Relaxed structures: Ga3Sr on amorphous SiO2

The learned potential PET-MAD made the oxide and the electrode by melting and quenching. DFT then relaxed the atoms toward forces of 0.1 eV/Å.

A periodic stack of oxide and electrode (Ga32O68Si34Sr11), relaxed in r2SCAN:
145
Lattice="10.5 0 0 0 10.5 0 0 0 24.8573" pbc="T T T"
O 1.924 3.423 0.088
O 4.083 7.959 0.076
O 2.147 5.975 0.342
Si 2.505 7.568 0.276
O 6.67 8.218 0.398
O 8.611 3.591 0.464
O 9.155 9.217 0.528
Si 5.232 8.967 0.624
Si 3.135 2.823 0.959
O 6.721 1.858 1.172
Si 8.031 8.329 1.274
O 2.003 8.451 1.532
O 8.735 6.882 1.633
Si 8.098 2.581 1.652
O 2.519 1.583 1.78
O 9.207 1.447 2.036
O 3.739 3.886 2.019
O 4.993 9.223 2.198
O 7.54 8.917 2.708
O 0.27 9.788 2.87
O 7.717 3.425 3.006
Si 1.754 9.072 3.021
Si 8.968 6.553 3.192
Si 9.995 0.675 3.257
Si 2.256 1.399 3.373
Si 6.06 9.142 3.405
Si 3.817 3.909 3.636
O 2.641 10.332 3.618
O 0.699 1.66 3.743
O 9.885 5.303 3.815
O 7.535 6.425 3.958
O 9.901 7.633 4.045
O 2.202 7.843 3.983
O 5.356 3.886 4.114
O 3.081 5.258 4.099
O 6.257 0.037 4.204
O 3.148 2.504 4.171
O 8.924 0.426 4.443
Si 6.886 3.506 4.401
O 5.482 8.057 4.409
Si 2.659 6.592 4.928
Si 10.304 6.37 5.05
Si 7.476 0.561 5.151
O 7.082 2.148 5.262
O 7.417 4.494 5.588
Si 7.565 6.108 5.572
O 1.246 6.227 5.688
O 3.81 6.938 5.973
O 9.078 6.444 6.144
Si 5.141 7.952 6.067
O 6.512 6.943 6.442
O 7.394 0.055 6.655
Sr 4.719 0.377 7.25
Sr 8.187 2.566 7.718
Ga 0.98 0.733 8.013
Sr 7.969 8.616 8.15
Ga 9.897 5.116 8.636
Ga 2.825 2.32 9.081
Ga 5.359 3.245 9.174
Ga 7.603 5.431 9.719
Ga 0.536 2.832 10.041
Ga 1.417 5.537 10.063
Ga 0.466 9.253 10.122
Ga 5.215 9.335 10.127
Ga 9.474 0.846 10.192
Ga 3.952 5.162 10.212
Ga 2.825 10.445 10.185
Ga 6.405 1.151 10.298
Ga 5.714 6.953 10.322
Ga 9.807 6.994 10.547
Ga 9.332 4.331 11.295
Ga 3.854 2.427 11.424
Ga 0.933 0.637 12.07
Sr 2.771 7.839 12.3
Ga 5.026 0.213 12.418
Sr 8.003 9.207 12.419
Sr 6.4 4.418 12.57
Ga 9.692 6.232 13.132
Sr 1.21 3.532 13.271
Ga 4.105 2.714 14.204
Ga 6.336 1.429 14.492
Ga 2.557 0.743 14.58
Ga 8.825 2.094 14.559
Ga 0.036 0.226 14.676
Ga 3.548 5.63 14.72
Ga 5.346 7.246 14.723
Ga 4.764 9.879 14.771
Ga 7.82 6.659 14.906
Ga 1.028 6.172 14.992
Ga 9.989 8.221 14.966
Ga 9.307 4.598 15.321
Sr 6.062 4.257 16.366
Sr 7.742 9.869 16.426
Sr 2.423 8.647 16.6
Sr 9.986 6.662 17.809
O 1.123 8.249 18.706
O 3.702 9.663 18.652
O 8.078 0.241 18.854
O 3.652 2.023 18.893
O 5.031 4.48 18.907
O 5.248 7.289 19.017
Si 8.575 9.098 19.352
O 1.62 0.296 19.541
Si 3.201 0.558 19.478
O 6.168 2.225 19.531
Si 4.856 8.821 19.497
O 5.863 10.098 19.569
Si 4.736 2.997 19.656
Si 6.93 0.814 19.836
Si 5.204 5.864 19.853
Si 0.916 9.317 19.87
O 9.873 9.6 20.229
O 7.525 8.589 20.589
O 6.526 5.544 20.791
O 3.909 5.857 20.835
O 3.902 0.589 20.961
O 4.269 8.551 20.98
O 4.195 3.347 21.15
O 7.628 1.05 21.29
O 1.526 8.841 21.313
Si 3.896 4.718 22.01
Si 4.316 9.857 21.954
Si 7.081 8.677 22.136
O 5.886 9.798 22.423
Si 6.553 5.729 22.453
O 6.402 7.31 22.641
O 8.808 3.012 22.7
Si 7.853 1.702 22.752
O 2.499 4.782 22.808
O 8.465 8.866 22.937
Si 1.651 9.216 22.86
O 5.192 4.987 22.973
O 3.134 9.902 23.063
O 7.873 5.266 23.282
O 6.402 2.002 23.412
O 0.367 10.041 23.426
O 8.604 0.756 23.822
Si 8.976 4.18 23.832
O 1.697 7.899 23.775
O 10.493 4.806 23.854
Si 9.33 9.828 23.89
Si 1.604 4.805 24.186
Si 5.708 1.525 24.802
O 4.335 2.363 24.852
O 5.313 10.458 24.852

A periodic stack of oxide and electrode (Ga32O68Si34Sr11), relaxed in r2SCAN:
145
Lattice="10.5 0 0 0 10.5 0 0 0 25.6122" pbc="T T T"
O 1.199 6.002 0.285
O 2.624 3.789 0.718
O 5.276 8.708 1.028
Si 6.719 8.014 1.178
Si 4.22 9.897 1.299
O 10.001 7.805 1.369
Si 0.433 6.508 1.621
O 7.802 9.111 1.641
O 2.95 9.142 1.991
O 1.625 1.594 2.07
Si 2.441 3.026 2.145
O 10.044 5.239 2.128
O 4.915 0.524 2.223
O 9.995 10.392 2.153
Si 9.274 8.946 2.276
O 6.563 6.877 2.376
Si 0.24 1.155 2.841
O 1.469 7.04 2.773
O 9.884 2.563 2.904
O 3.862 2.795 2.857
O 1.577 3.977 3.131
O 4.011 6.911 3.062
Si 2.755 7.953 3.067
Si 10.458 4.075 3.188
Si 4.702 1.544 3.456
Si 5.499 7.295 3.515
O 9.128 8.389 3.81
O 5.712 8.911 3.839
O 6.091 2.149 4.044
O 0.534 0.591 4.335
O 2.742 8.684 4.52
O 3.82 0.743 4.589
O 10.055 4.612 4.629
O 7.453 4.384 5.122
O 5.674 6.969 5.16
Si 6.614 2.968 5.381
Si 8.935 8.201 5.415
Si 5.926 8.63 5.446
Si 3.29 9.94 5.398
Si 8.9 4.918 5.71
Si 0.421 0.127 5.887
O 8.947 6.601 5.854
O 7.463 8.821 5.89
O 10.075 9.191 6.09
O 7.66 1.961 6.155
O 4.69 9.408 6.202
O 5.346 3.246 6.309
O 2.006 10.358 6.321
O 10.231 1.334 6.716
O 9.308 3.924 6.96
Sr 4.846 5.446 7.115
Si 8.846 2.191 7.351
Sr 5.607 1.56 8.078
Sr 0.779 3.714 8.71
Ga 2.437 6.3 9.12
Ga 6.897 6.697 9.366
Ga 6.82 4.265 9.462
Sr 10.023 8.251 9.624
Ga 4.092 4.114 9.916
Ga 6.784 9.104 9.881
Ga 3.223 1.611 10.246
Ga 4.478 7.422 10.205
Ga 4.415 9.975 10.538
Ga 0.832 1.113 10.918
Sr 8.028 1.644 10.866
Ga 8.827 5.041 10.924
Ga 0.992 5.821 11.263
Ga 0.108 3.438 11.796
Ga 3.472 5.674 11.874
Ga 4.408 2.886 12.213
Ga 7.689 9.047 12.346
Ga 10.074 10.016 12.393
Sr 6.437 5.967 12.741
Ga 9.785 7.166 12.701
Sr 2.476 8.634 12.707
Ga 5.062 0.195 13.072
Ga 0.508 1.677 13.722
Ga 6.433 2.36 13.835
Ga 8.824 3.462 13.783
Ga 8.48 0.719 14.332
Ga 3.062 1.557 14.46
Sr 1.445 4.713 14.487
Ga 5.486 8.532 14.771
Ga 4.533 3.619 14.964
Ga 8.169 8.649 14.997
Ga 8.784 5.614 15.054
Ga 4.245 6.223 15.06
Ga 10.428 7.469 15.326
Ga 2.391 7.702 15.781
Ga 3.627 9.906 15.775
Ga 6.8 6.669 16.154
Sr 0.526 10.408 16.364
Sr 5.991 1.094 16.868
O 4.682 2.318 18.247
O 0.05 3.104 18.293
Sr 4.731 7.739 18.351
O 8.26 4.261 19.284
O 0.244 0.537 19.392
Si 9.87 4.095 19.449
O 10.358 8.297 19.448
Si 0.704 2.135 19.515
O 2.277 2.244 19.526
O 5.714 5.611 19.509
Si 3.928 2.208 19.609
O 10.461 5.598 19.743
Si 7.296 5.361 20.006
O 8.146 6.741 20.064
Si 9.765 6.984 20.242
Si 0.146 9.672 20.322
Si 5.317 10.139 20.354
O 4.223 0.881 20.483
O 10.393 3.056 20.625
O 4.338 3.459 20.596
O 4.167 8.864 20.82
Si 5.149 4.775 20.891
O 1.537 9.466 21.121
O 9.313 9.744 21.273
O 6.721 4.682 21.406
O 6.273 10.442 21.717
O 4.198 5.662 21.807
O 9.97 7.346 21.842
Si 2.92 9.015 21.864
Si 9.12 8.613 22.47
O 2.71 7.589 22.639
O 0.034 1.508 22.8
O 7.678 7.944 22.817
O 3.268 10.07 23.016
Si 3.776 6.472 23.132
Si 6.387 0.386 23.256
O 7.882 1.009 23.588
O 5.117 1.322 23.718
O 5.155 7.167 23.65
O 9.618 9.527 23.742
Si 9.47 0.677 23.79
Si 6.517 7.981 23.964
Si 3.645 0.699 24.085
O 2.422 1.759 24.097
Si 0.856 2.166 24.095
O 3.094 5.459 24.218
O 6.215 9.552 24.185
O 0.929 3.784 24.353
O 10.265 1.365 25.096
Si 1.97 4.758 25.176
O 7.099 7.369 25.362
O 3.695 0.066 25.564

A periodic stack of oxide and electrode (Ga32O68Si34Sr11), relaxed in r2SCAN:
145
Lattice="10.5 0 0 0 10.5 0 0 0 25.7396" pbc="T T T"
Si 3.147 5.032 0.209
Si 1.827 9.224 0.388
O 0.87 1.755 0.506
Si 0.502 6.394 0.604
O 1.599 5.196 0.697
O 1.267 7.789 0.809
O 4.004 4.186 1.316
O 6.581 8.064 1.33
Si 4.124 2.555 1.429
O 9.835 6.345 1.721
O 1.881 10.16 1.702
Si 1.477 1.214 1.926
O 5.46 1.946 2.102
O 2.818 2.051 2.256
O 7.251 10.443 2.502
Si 7.026 8.817 2.689
Si 6.459 1.232 3.146
O 0.379 1.317 3.121
Si 9.557 6.892 3.216
O 8.425 8.095 3.214
O 5.705 8.694 3.665
O 7.389 2.415 3.78
O 0.539 7.182 3.881
O 8.973 5.647 4.077
O 5.697 0.606 4.446
O 3.301 10.257 4.443
O 0.138 3.51 4.497
Si 0.11 1.888 4.616
O 4.704 3.701 4.58
Si 4.858 9.709 4.63
O 2.681 5.53 4.831
Si 9.757 4.716 5.143
Si 1.443 6.571 5.124
O 9.162 1.54 5.347
Si 7.845 2.567 5.335
Si 4.192 5.109 5.351
O 1.317 1.317 5.545
O 5.216 6.262 5.566
Si 2.737 0.559 5.766
O 8.523 3.956 5.916
O 2.077 7.821 5.893
Si 4.86 2.872 5.997
O 0.316 5.66 5.954
O 4.726 9.021 6.093
O 3.875 1.623 6.231
O 6.473 2.502 6.278
O 4.168 4.161 6.824
Si 3.253 8.425 6.956
O 2.517 10.018 7.009
Sr 6.217 7.419 7.376
Sr 2.939 5.071 8.933
Sr 0.931 0.01 8.963
Sr 7.967 2.984 9.084
Ga 8.333 10.124 9.261
Ga 8.427 6.34 9.688
Ga 4.951 2.787 10.3
Ga 6.073 5.225 10.54
Ga 6.371 0.624 10.625
Ga 4.575 7.407 10.566
Ga 0.237 3.269 10.737
Ga 2.024 7.814 10.658
Ga 6.944 8.335 10.661
Ga 2.604 2.26 10.898
Ga 0.308 5.872 10.933
Ga 9.702 8.39 11.05
Ga 2.865 10.204 11.444
Ga 6.846 3.167 12.236
Ga 5.244 9.45 12.31
Sr 9.164 0.839 12.485
Sr 3.699 5.152 12.833
Ga 4.592 1.831 12.985
Sr 7.986 6.072 12.967
Ga 1.821 2.215 13.348
Ga 2.673 8.233 13.316
Ga 10.376 3.816 13.382
Ga 0.698 6.372 13.676
Ga 1.343 10.237 14.023
Ga 9.855 8.642 14.169
Ga 7.315 9.073 14.297
Ga 8.274 2.974 14.816
Ga 5.982 4.131 14.77
Ga 4.801 8.528 14.754
Ga 1.793 4.531 15.241
Ga 3.547 0.305 15.268
Ga 3.81 2.936 15.43
Ga 9.733 4.946 15.719
Ga 6.21 6.707 15.682
Ga 8.648 7.283 16.202
Sr 0.463 1.864 16.259
Sr 6.528 0.835 16.498
Sr 1.393 7.682 16.538
Sr 7.319 4.416 17.741
O 6.863 2.193 18.614
Si 9.741 0.609 18.679
O 0.083 2.199 18.846
O 0.473 10.025 19.211
O 0.869 7.318 19.376
O 1.29 4.544 19.656
O 8.654 0.716 19.945
Si 7.117 1.282 19.897
O 6.089 10.466 19.861
Si 0.473 3.151 20.081
Si 0.555 8.761 20.2
Si 1.323 6.031 20.335
O 9.679 3.729 20.942
O 2.797 6.458 20.889
O 9.614 8.639 20.893
O 4.441 8.573 20.974
O 1.32 2.25 21.147
Si 5.703 9.572 21.169
O 6.834 2.011 21.35
O 1.797 8.837 21.269
O 0.257 6.014 21.568
Si 3.101 7.906 21.607
O 7.016 8.691 21.556
Si 8.55 8.806 22.076
Si 10.082 4.681 22.218
O 5.319 0.134 22.351
Si 6.069 1.548 22.697
Si 1.272 2.413 22.759
O 8.727 10.189 22.898
O 0.764 3.932 23.043
O 8.854 7.626 23.105
O 5.107 2.736 23.218
O 8.841 5.055 23.182
O 3.279 7.665 23.2
O 2.689 2.011 23.377
O 0.246 1.471 23.553
O 6.987 1.257 23.995
Si 8.884 6.399 24.111
Si 3.841 2.747 24.213
Si 8.083 0.135 24.323
O 3.317 4.237 24.546
O 5.507 7.965 24.564
Si 3.923 7.782 24.683
O 10.289 6.34 24.902
O 0.838 9.91 25.048
Si 0.18 0.89 25.051
O 7.66 6.606 25.147
O 7.59 9.313 25.076
O 9.112 0.8 25.366
Si 6.83 7.968 25.478
O 3.284 9.051 25.456
O 4.107 1.997 25.631
O 3.712 6.5 25.643

A periodic stack of oxide and electrode (Ga32O68Si34Sr11), relaxed in r2SCAN:
145
Lattice="10.5 0 0 0 10.5 0 0 0 24.3916" pbc="T T T"
Si 7.853 4.166 0.032
O 6.54 5.112 0.058
O 0.547 2.961 0.494
O 9.178 4.885 0.624
Si 5.079 5.554 0.599
O 8.814 9.228 0.755
O 3.053 2.348 1.01
O 7.593 2.858 0.951
O 1.212 5.457 1.094
Si 0.06 4.319 1.241
O 5.136 6.984 1.367
Si 4.076 8.218 1.394
O 4.504 4.432 1.592
O 2.611 7.634 1.733
O 10.483 7.618 1.921
O 5.406 1.977 2.066
Si 4.097 2.941 2.094
Si 1.329 6.744 2.091
Si 9.679 8.998 2.114
Si 6.936 2.419 2.364
O 4.538 9.354 2.434
O 0.251 10.149 2.527
O 10.352 4.061 2.838
O 7.848 1.264 3.062
O 8.593 8.936 3.318
O 6.822 3.644 3.447
O 3.484 3.047 3.575
O 1.355 6.108 3.59
O 7.807 6.425 3.651
Si 0.697 0.032 4.067
O 1.734 1.259 4.084
Si 0.494 4.831 4.124
Si 4.757 9.278 4.057
Si 7.645 7.975 4.172
O 6.153 8.485 4.3
Si 8.414 1.142 4.607
O 3.548 8.411 4.644
O 4.872 0.252 4.73
O 9.846 0.507 4.808
Si 2.473 2.551 4.769
O 1.178 9.227 4.877
Si 7.067 3.464 5.049
O 1.409 3.822 4.972
O 9.837 5.371 5.131
Si 8.341 5.952 5.141
O 8.475 2.661 5.194
O 7.348 0.318 5.503
O 5.941 2.53 5.74
O 8.27 7.533 5.692
O 7.273 4.903 5.758
Si 5.845 0.876 5.908
Si 2.441 8.664 5.889
O 3.028 2.359 6.237
O 5.496 0.485 7.403
Sr 2.31 4.396 7.703
Sr 10.084 8.275 7.734
Ga 2.943 7.67 7.887
Sr 3.098 0.686 8.049
Sr 5.955 8.653 8.451
Sr 6.901 2.313 9.137
Ga 8.495 6.126 9.561
Ga 0.69 2.35 9.715
Ga 8.357 10.007 9.885
Ga 4.607 4.407 10.336
Ga 2.337 8.228 10.295
Ga 0.541 6.116 10.592
Ga 4.287 1.691 11.045
Ga 9.45 3.943 11.012
Ga 9.957 8.452 11.098
Ga 1.808 0.391 11.156
Ga 2.197 4.099 11.218
Ga 7.198 7.812 11.334
Ga 6.995 4.825 11.424
Ga 4.663 9.543 11.415
Ga 9.634 1.095 11.47
Ga 4.529 6.87 11.576
Ga 6.889 0.76 11.863
Ga 0.382 5.024 13.015
Ga 3.255 0.957 13.422
Ga 8.88 8.016 13.413
Sr 1.853 8.21 13.367
Sr 4.604 3.904 13.601
Ga 0.409 0.631 13.652
Ga 7.032 6.128 13.767
Ga 7.027 9.988 14.033
Sr 8.661 2.934 14.179
Ga 1.523 3.008 14.165
Ga 4.606 6.907 14.508
Ga 4.608 9.761 14.784
Ga 2.163 5.506 15.178
Ga 9.911 6.144 15.151
Ga 9.739 9.616 15.312
Sr 2.128 0.693 16.456
Sr 7.259 7.863 16.496
Ga 3.738 8.211 16.578
Ga 0.989 7.925 16.676
O 5.478 4.314 17.174
O 3.073 2.667 17.999
O 8.026 3.451 18.069
Si 4.245 3.861 18.213
O 0.342 3.737 18.322
Si 6.614 4.214 18.422
O 3.02 4.898 18.654
O 9.727 1.447 18.796
Si 1.916 3.652 18.775
O 1.659 0.203 18.896
Si 9.429 3.025 18.859
O 6.944 5.689 19.048
O 9.041 7.133 18.97
Si 10.473 7.982 19.092
O 5.422 3.515 19.359
Sr 3.074 8.835 19.543
Si 0.231 0.396 19.571
O 9.944 9.47 19.655
Si 7.913 6.613 19.985
O 1.814 3.202 20.338
O 9.045 3.408 20.381
O 7.13 7.939 20.548
O 0.643 7.389 20.596
O 0.41 0.991 21.111
O 8.486 5.8 21.253
O 2.724 5.303 21.436
Si 1.721 4.061 21.697
Si 9.122 4.362 21.669
O 5.319 9.587 21.779
O 3.729 7.617 21.908
Si 6.761 8.734 21.896
O 0.194 4.51 22.035
Si 0.708 7.877 22.144
O 1.472 9.336 22.102
Si 0.848 0.295 22.49
Si 3.026 6.321 22.626
O 7.834 9.672 22.607
O 8.237 3.774 22.889
O 9.801 8.061 22.92
Si 4.69 8.509 22.874
O 2.347 3.428 23.034
O 6.127 7.726 23.037
O 1.594 6.905 23.101
O 10.048 0.152 23.423
O 1.891 1.023 23.469
Si 9.098 9.379 23.57
O 4.01 5.775 23.766
Si 1.952 2.437 24.248
O 4.021 8.885 24.276

A periodic stack of oxide and electrode (Ga32O68Si34Sr11), relaxed in r2SCAN:
145
Lattice="10.5 0 0 0 10.5 0 0 0 25.1452" pbc="T T T"
O 5.969 4.423 0.121
Si 0.869 5.892 0.13
O 1.49 1.625 0.367
Si 0.544 2.959 0.529
O 7.38 9.826 0.574
O 4.849 7.847 0.689
O 1.093 9.54 0.834
O 1.063 4.446 0.855
O 0.451 6.988 1.248
Si 5.96 5.092 1.571
O 9.969 2.677 1.723
O 7.173 6.203 1.805
Si 1.186 8.287 1.865
O 4.473 5.649 1.965
Si 4.206 7.27 2.041
Si 7.74 10.233 2.079
O 2.692 7.784 2.195
O 9.335 10.448 2.236
O 6.971 1.139 2.475
O 6.529 4.197 2.857
O 9.197 4.837 3.03
O 7.3 9.04 3.124
Si 9.822 3.358 3.188
Si 7.701 5.428 3.177
O 0.485 8.745 3.268
O 4.987 7.693 3.401
Si 10.289 10.193 3.527
O 5.146 10.289 3.558
O 0.991 0.788 3.712
Si 5.974 1.181 3.753
O 0.788 3.401 3.913
Si 5.889 8.914 3.948
O 4.704 2.16 4.096
O 8.901 2.458 4.176
O 7.369 6.04 4.592
Si 1.142 2.045 4.755
O 9.297 10.358 4.816
O 6.871 1.372 5.123
Sr 5.426 4.508 5.146
Si 9.027 1.374 5.428
O 2.556 2.247 5.453
Si 4.028 1.636 5.568
O 6.075 8.889 5.568
O 4.066 0.074 5.928
O 0.084 1.788 5.951
O 4.911 2.465 6.636
Sr 7.801 7.333 6.61
O 8.389 1.451 6.912
Si 6.694 1.851 6.894
Si 5.155 9.677 6.878
Sr 1.918 6.608 7.264
O 6.125 0.393 7.486
Ga 4.992 5.754 7.897
Ga 7.128 4.185 8.151
Ga 10.195 8.296 8.57
Sr 10.246 1.478 8.662
Ga 4.529 8.255 8.733
Ga 2.228 9.501 8.783
Ga 9.724 5.419 8.885
Sr 4.534 2.452 9.481
Ga 1.447 4.538 9.645
Ga 3.668 5.748 9.969
Sr 7.102 6.598 10.396
Ga 8.811 9.395 10.377
Ga 7.916 3.517 10.495
Ga 7.68 1.012 10.875
Ga 2.168 0.36 10.965
Ga 1.643 2.749 11.425
Sr 1.25 7.605 11.39
Ga 10.158 4.393 11.624
Sr 5.077 9.492 11.738
Ga 10.343 0.528 11.997
Ga 6.093 4.34 12.418
Ga 4.214 6.106 12.43
Ga 6.028 1.867 12.703
Ga 8.376 8.475 12.787
Ga 3.207 3.8 13.216
Ga 8.419 1.098 13.626
Ga 8.493 3.796 13.62
Ga 2.293 9.994 13.607
Ga 10.03 6.195 13.664
Ga 7.371 6.239 13.771
Ga 3.813 1.44 14.026
Ga 3.528 7.883 14.229
Ga 2.149 5.802 14.343
Ga 10.495 8.93 14.318
Ga 6.121 8.25 14.701
Sr 0.704 2.525 14.865
Ga 6.108 0.716 15.256
Ga 8.216 9.663 15.299
Sr 5.804 4.077 15.732
Sr 8.805 6.743 16.746
O 7.248 4.843 17.523
Si 0.117 4.053 17.671
O 0.831 5.662 18.052
O 1.15 2.744 18.162
O 9.403 3.934 18.859
Si 7.934 4.646 18.952
O 2.163 0.326 19.255
O 2.08 7.959 19.301
Si 1.251 1.718 19.419
O 8.308 6.202 19.438
Si 1.513 6.368 19.365
O 10.255 0.964 19.547
O 9.328 8.523 19.506
O 2.652 5.298 19.86
O 6.974 3.961 20.084
Si 2.016 9.414 20.103
Si 9.735 10.017 20.146
O 0.304 6.463 20.445
Si 9.316 7.08 20.352
O 1.907 2.735 20.605
O 4.436 3.506 20.811
O 8.312 10.359 20.816
Si 2.89 4.046 20.891
O 0.582 9.518 20.92
Si 6.008 3.303 21.199
O 3.065 9.545 21.338
O 6.427 1.719 21.357
Si 7.71 0.887 21.888
O 8.837 7.055 21.901
O 8.926 1.9 22.299
O 2.678 4.819 22.347
O 2.117 7.553 22.62
O 6.237 3.975 22.656
Si 2.581 9.12 22.83
O 7.428 0.016 23.226
Si 2.877 6.206 23.173
O 4.445 6.599 23.397
Si 8.959 6.729 23.489
O 1.522 10.158 23.519
O 6.349 8.281 23.782
O 3.853 9.138 23.827
Si 9.201 2.098 23.876
O 7.872 5.587 23.894
Si 7.026 4.212 24.036
O 10.351 6.079 24.028
O 10.385 3.141 24.195
Si 4.863 7.943 24.218
O 8.816 8.215 24.171
Si 7.555 9.246 24.227
O 7.865 2.861 24.444
O 9.791 0.684 24.537
O 2.358 6.106 24.703
Si 0.855 0.228 24.892

A periodic stack of oxide and electrode (Ga32O68Si34Sr11), relaxed in r2SCAN:
145
Lattice="10.5 0 0 0 10.5 0 0 0 23.8777" pbc="T T T"
O 5.841 3.856 0.195
O 8.824 3.346 0.57
Si 3.603 6.479 0.584
O 5.164 9.941 0.579
O 7.74 10.449 0.613
O 2.835 5.053 0.742
Si 6.361 5.314 0.689
Si 3.95 0.471 0.996
O 5.118 6.261 1.041
O 0.836 3.257 1.125
Si 10.481 7.44 1.199
O 0.532 5.925 1.411
O 8.88 7.444 1.37
O 2.962 7.61 1.516
Si 1.527 4.657 1.6
O 2.664 10.182 1.577
Si 9.868 2.768 1.666
O 9.715 1.15 1.876
O 7.398 5.37 1.927
Si 8.195 0.485 2.082
O 4.402 1.533 2.125
O 0.661 8.495 2.245
Si 2.245 8.811 2.291
O 7.417 1.852 2.519
Si 8.14 6.659 2.604
O 9.611 3.602 3.034
O 1.923 4.338 3.152
O 7.9 9.902 3.22
O 7.067 7.502 3.397
Si 4.635 2.086 3.63
O 5.674 3.399 3.645
O 9.371 6.341 3.601
O 3.75 6.424 3.796
O 2.729 8.866 3.851
Si 6.915 2.331 3.978
O 3.181 2.263 4.312
O 5.29 8.864 4.285
Si 4.01 7.96 4.408
Si 7.043 8.883 4.364
O 5.779 1.216 4.478
Si 2.087 3.436 4.5
Si 9.64 3.45 4.636
O 8.204 2.667 4.949
O 0.637 2.802 4.94
O 1.169 6.464 4.874
Si 2.735 6.061 5.052
Si 10.025 6.337 5.081
O 9.631 4.794 5.546
O 2.735 4.521 5.553
O 3.399 7.373 5.884
O 9.674 7.525 6.052
Sr 1.349 8.754 6.368
Sr 8.223 8.907 7.432
Ga 3.086 10.019 8.749
Sr 8.535 3.535 8.964
Ga 2.211 7.43 9.178
Ga 0.403 9.794 9.151
Ga 6.888 0.667 9.638
Ga 10.415 6.464 9.631
Ga 6.049 8.779 9.873
Ga 7.929 7.016 10.05
Ga 4.286 7.113 10.59
Ga 9.285 0.365 10.726
Sr 2.829 4.282 10.656
Ga 6.003 2.802 10.763
Ga 6.147 5.363 10.784
Ga 4.528 0.181 10.879
Ga 0.175 2.642 10.959
Ga 1.9 9.815 11.272
Ga 9.727 8.438 11.518
Ga 1.515 7.07 11.806
Ga 1.96 1.773 12.493
Sr 9.094 5.28 12.5
Ga 8.856 1.923 12.666
Ga 4.496 2.206 12.74
Sr 6.898 9.493 12.955
Ga 6.122 5.768 13.429
Ga 3.749 6.832 13.452
Ga 3.468 10.335 13.458
Ga 6.755 2.945 13.639
Ga 1.556 5.489 13.894
Ga 0.344 3.017 14.023
Ga 3.223 3.583 14.47
Sr 0.69 8.562 14.654
Ga 7.888 6.962 14.924
Ga 4.211 8.712 15.181
Ga 1.761 1.239 15.266
Ga 7.401 4.474 15.588
Ga 10.136 4.903 15.649
Sr 8.786 1.553 15.938
Ga 6.78 9.051 15.953
Sr 4.977 1.335 16.169
Sr 4.632 5.979 16.483
O 6.916 1.285 17.604
Sr 8.741 6.203 17.994
Si 6.493 8.823 18.371
O 9.167 2.12 18.475
O 6.111 7.158 18.638
O 1.546 2.132 18.721
Si 7.559 1.865 18.903
O 4.28 2.698 19.022
Si 0.028 2.222 19.337
O 0.91 6.067 19.327
O 6.868 3.283 19.363
O 5.578 9.727 19.514
O 7.782 8.89 19.583
Si 2.82 2.438 19.702
O 5.051 5.145 19.689
Si 5.377 3.568 19.899
O 10.397 3.695 20.075
Si 5.955 6.436 20.079
O 7.49 0.957 20.269
O 10.478 0.975 20.347
O 2.457 3.885 20.359
Si 1.096 4.74 20.359
O 2.854 7.574 20.454
Si 6.895 9.956 20.491
O 7.415 5.902 20.617
Si 1.35 7.05 20.603
O 3.035 1.311 20.829
O 0.389 8.273 20.962
O 5.321 7.42 21.18
O 5.158 3.269 21.482
O 1.224 5.761 21.637
Si 3.868 7.939 21.673
Si 10.431 0.763 21.934
O 3.689 9.515 21.988
Si 8.128 6.045 22.098
O 8.701 7.528 22.127
O 6.665 9.715 22.098
Si 2.913 0.431 22.173
O 7.594 3.144 22.155
Si 9.965 8.482 22.292
O 9.457 10.022 22.294
O 9.302 4.936 22.353
O 1.346 0.22 22.465
O 10.06 2.222 22.528
Si 6.111 2.955 22.755
Si 9.008 3.406 22.852
O 3.504 7.039 22.952
O 6.011 1.442 23.194
O 7.018 5.938 23.228
O 3.454 1.186 23.498
Si 6.436 10.442 23.54
O 0.309 8.023 23.591
